Relaxed crystal structures

In2ZrCl6 (P-31m), relaxed in r2SCAN+rVV10:
{"group": "P-31m", "cell": {"a": 7.527, "c": 5.829}, "sites": [["In", "2c", "1/3", "2/3", 0], ["Zr", "1a", 0, 0, 0], ["Cl", "6k", 0.2712, 0, 0.2422]]}

TlInCl2 (Pmma), relaxed in r2SCAN+rVV10:
{"group": "Pmma", "cell": {"a": 4.541, "b": 4.213, "c": 12.072}, "sites": [["In", "2e", 0.25, 0, 0.3927], ["Cl", "2e", 0.25, 0, 0.1551], ["Tl", "2f", 0.25, 0.5, 0.8895], ["Cl", "2f", 0.25, 0.5, 0.6499]]}

InCl (Cmcm), relaxed in vdW-DF-cx:
{"group": "Cmcm", "cell": {"a": 4.217, "b": 11.965, "c": 4.435}, "sites": [["In", "4c", 0, 0.3925, 0.25], ["Cl", "4c", 0, 0.1545, 0.25]]}

TlIn2Cl3 (Cmcm), relaxed in vdW-DF-cx:
{"group": "Cmcm", "cell": {"a": 4.213, "b": 11.985, "c": 13.533}, "sites": [["Tl", "4c", 0, 0.3925, 0.25], ["In", "8f", 0, 0.3911, 0.5813], ["Cl", "4c", 0, 0.1389, 0.25], ["Cl", "8f", 0, 0.1567, 0.5804]]}

TlIn2Cl3 (Cmcm), relaxed in vdW-DF-cx:
{"group": "Cmcm", "cell": {"a": 12.678, "b": 11.984, "c": 4.507}, "sites": [["Tl", "4c", 0, 0.3879, 0.25], ["In", "8g", 0.3336, 0.3928, 0.25], ["Cl", "4c", 0, 0.1441, 0.25], ["Cl", "8g", 0.3327, 0.1541, 0.25]]}

TlIn2Cl3 (Cmcm), relaxed in r2SCAN+rVV10:
{"group": "Cmcm", "cell": {"a": 4.192, "b": 12.118, "c": 13.515}, "sites": [["Tl", "4c", 0, 0.395, 0.25], ["In", "8f", 0, 0.3905, 0.5809], ["Cl", "4c", 0, 0.1432, 0.25], ["Cl", "8f", 0, 0.1621, 0.5806]]}

TlIn2Cl3 (C2/m), relaxed in vdW-DF-cx:
{"group": "C2/m", "cell": {"a": 15.008, "b": 4.208, "c": 13.559, "beta": 126.95}, "sites": [["In", "4i", 0.1128, 0, 0.1497], ["In", "4i", 0.1144, 0, 0.4976], ["Tl", "4i", 0.097, 0, 0.8178], ["Cl", "4i", 0.3469, 0, 0.3156], ["Cl", "4i", 0.3493, 0, 0.6495], ["Cl", "4i", 0.3484, 0, 0.9798]]}

TlInCl2 (C2/m), relaxed in vdW-DF-cx:
{"group": "C2/m", "cell": {"a": 15.04, "b": 4.2, "c": 9.173, "beta": 127.43}, "sites": [["In", "4i", 0.1172, 0, 0.2317], ["Tl", "4i", 0.1004, 0, 0.7358], ["Cl", "4i", 0.3532, 0, 0.4776], ["Cl", "4i", 0.3496, 0, 0.9707]]}

In3ICl2 (Cmcm), relaxed in r2SCAN+rVV10:
{"group": "Cmcm", "cell": {"a": 4.373, "b": 39.907, "c": 4.453}, "sites": [["In", "4c", 0, 0.4679, 0.25], ["Cl", "4c", 0, 0.3987, 0.25], ["In", "4c", 0, 0.3076, 0.25], ["I", "4c", 0, 0.2194, 0.25], ["In", "4c", 0, 0.1175, 0.25], ["Cl", "4c", 0, 0.0475, 0.25]]}
